Relaxed structures: P63/mmc Sr(0001) on P63/mmc V2AlC(0001)

4 cells of Sr(0001) on 9 of V2AlC(0001), with [2-1-10] along [11-20]; the film is strained by +1.0% and +1.0% in the plane and −0.4% along its normal. The learned potential PET-MAD placed the film on the substrate, for up to three pairs of terminations. DFT then relaxed up to 6 Å on each side of the interface, with the rest of the substrate held and the rest of the film rigid, and the same atoms of each slab alone.

The interface (Al18C18Sr16V36), relaxed in r2SCAN+rVV10:
88
Lattice="8.6392 0 0 -4.3196 7.4818 0 0 0 38.4" pbc="T T F"
Al 0.001 1.667 6.994
Al 2.881 1.667 6.994
Al 5.761 1.667 6.994
Al -1.438 4.161 6.994
Al 1.441 4.161 6.994
Al 4.321 4.161 6.994
Al -2.878 6.655 6.994
Al 0.001 6.655 6.994
Al 2.881 6.655 6.994
V 1.441 0.833 9.199
V 4.32 0.833 9.199
V 7.2 0.833 9.199
V 0.001 3.327 9.199
V 2.88 3.327 9.199
V 5.76 3.327 9.199
V -1.439 5.821 9.199
V 1.441 5.821 9.199
V 4.32 5.821 9.199
C 0 0.004 10.322
C 2.88 0.004 10.322
C 5.76 0.004 10.322
C -1.44 2.497 10.322
C 1.44 2.497 10.322
C 4.32 2.497 10.322
C -2.88 4.991 10.322
C 0 4.991 10.322
C 2.88 4.991 10.322
V 0 1.665 11.454
V 2.88 1.665 11.454
V 5.76 1.665 11.454
V -1.44 4.159 11.454
V 1.44 4.159 11.454
V 4.32 4.159 11.454
V -2.879 6.653 11.454
V 0 6.653 11.454
V 2.88 6.653 11.454
Al 1.44 0.831 13.603
Al 4.32 0.831 13.603
Al 7.199 0.831 13.603
Al 0 3.325 13.603
Al 2.88 3.325 13.603
Al 5.76 3.325 13.603
Al -1.44 5.819 13.603
Al 1.44 5.819 13.603
Al 4.32 5.819 13.603
V 4.31 4.162 15.736
V -0.006 1.667 15.764
V 2.863 1.657 15.758
V 5.762 1.655 15.759
V -1.432 4.159 15.759
V 1.419 4.16 15.762
V -2.882 6.668 15.758
V -0.007 6.655 15.778
V 2.867 6.668 15.762
C 2.879 0.001 16.92
C 5.753 0 16.923
C 8.636 0.004 16.903
C -1.441 2.495 16.9
C 1.435 2.495 16.903
C 4.317 2.49 16.867
C -2.878 4.992 16.867
C -0.003 4.994 16.923
C 2.872 4.993 16.876
V 2.904 3.331 17.942
V 5.744 3.334 17.939
V 4.327 5.796 17.942
V 1.442 0.831 18.001
V 7.203 0.832 18.004
V 4.321 0.855 17.997
V 0.002 3.322 18.004
V -1.459 5.806 17.997
V 1.464 5.805 18.003
Sr 2.143 2.918 20.886
Sr 6.47 2.915 20.878
Sr -0.006 6.654 20.907
Sr 4.305 6.662 20.886
Sr 2.154 0.421 24.521
Sr 6.477 0.421 24.524
Sr -0.005 4.158 24.524
Sr 4.317 4.16 24.528
Sr 2.147 2.92 28.03
Sr 6.467 2.92 28.03
Sr -0.013 6.661 28.03
Sr 4.307 6.661 28.03
Sr 2.148 0.419 31.466
Sr 6.468 0.419 31.466
Sr -0.012 4.16 31.466
Sr 4.308 4.16 31.466

The strained slab of P63/mmc Sr(0001) alone (Sr16), relaxed in r2SCAN+rVV10:
16
Lattice="8.6392 0 0 -4.3196 7.4818 0 0 0 24" pbc="T T F"
Sr 2.144 2.933 6.815
Sr 6.464 2.933 6.815
Sr -0.016 6.674 6.815
Sr 4.304 6.674 6.815
Sr 2.138 0.425 10.25
Sr 6.457 0.425 10.25
Sr -0.022 4.165 10.25
Sr 4.298 4.165 10.25
Sr 2.142 2.934 13.749
Sr 6.462 2.934 13.749
Sr -0.017 6.675 13.749
Sr 4.302 6.675 13.749
Sr 2.143 0.433 17.185
Sr 6.463 0.433 17.185
Sr -0.017 4.174 17.185
Sr 4.303 4.174 17.185

The interface (Al18C18Sr16V36), relaxed in r2SCAN+rVV10:
88
Lattice="8.6392 0 0 -4.3196 7.4818 0 0 0 38.4" pbc="T T F"
V -0.001 1.661 7.066
V 2.879 1.661 7.066
V 5.758 1.661 7.066
V -1.441 4.155 7.066
V 1.439 4.155 7.066
V 4.318 4.155 7.066
V -2.881 6.649 7.066
V -0.001 6.649 7.066
V 2.879 6.649 7.066
C 0 -0.001 8.13
C 2.88 -0.001 8.13
C 5.76 -0.001 8.13
C -1.439 2.493 8.13
C 1.44 2.493 8.13
C 4.32 2.493 8.13
C -2.879 4.987 8.13
C 0 4.987 8.13
C 2.88 4.987 8.13
V 1.442 0.831 9.264
V 4.322 0.831 9.264
V 7.202 0.831 9.264
V 0.002 3.325 9.264
V 2.882 3.325 9.264
V 5.762 3.325 9.264
V -1.438 5.819 9.264
V 1.442 5.819 9.264
V 4.322 5.819 9.264
Al 0 1.663 11.416
Al 2.88 1.663 11.416
Al 5.759 1.663 11.416
Al -1.44 4.157 11.416
Al 1.44 4.157 11.416
Al 4.32 4.157 11.416
Al -2.88 6.651 11.416
Al 0 6.651 11.416
Al 2.88 6.651 11.416
V 1.443 0.824 13.572
V 4.321 0.83 13.57
V 7.203 0.836 13.572
V -0.006 3.317 13.563
V 2.887 3.314 13.556
V 5.766 3.322 13.573
V -1.443 5.822 13.571
V 1.438 5.825 13.551
V 4.334 5.824 13.563
C 0.012 0.001 14.701
C 5.754 0.004 14.692
C -1.437 2.493 14.71
C 1.439 2.481 14.684
C 4.318 2.489 14.7
C -2.875 4.998 14.703
C -0.012 4.994 14.678
C 2.884 4.991 14.662
C -1.448 7.481 14.706
V 1.433 4.158 15.741
V 0 1.659 15.825
V 2.872 1.658 15.818
V 5.754 1.667 15.818
V -1.447 4.162 15.815
V 4.317 4.165 15.781
V -0.014 6.657 15.804
V 2.881 6.655 15.775
V -2.882 6.656 15.856
Al 2.855 3.372 17.846
Al 1.466 5.777 17.812
Al 0.079 3.372 17.92
Al 4.333 0.815 18.049
Al 7.195 0.762 18.024
Al 5.71 3.356 18.032
Al 4.262 5.787 17.964
Al 1.443 0.878 18.145
Al -1.381 5.787 18.083
Sr -1.015 2.584 20.868
Sr 3.334 2.56 20.887
Sr -3.137 6.352 20.948
Sr 1.141 6.372 20.88
Sr 5.495 1.347 24.475
Sr 1.175 1.356 24.472
Sr -0.979 5.089 24.473
Sr 3.326 5.09 24.47
Sr -0.982 2.592 27.957
Sr 3.338 2.592 27.957
Sr -3.142 6.333 27.957
Sr 1.178 6.333 27.957
Sr 1.184 1.343 31.393
Sr 5.504 1.343 31.393
Sr -0.975 5.084 31.393
Sr 3.344 5.084 31.393
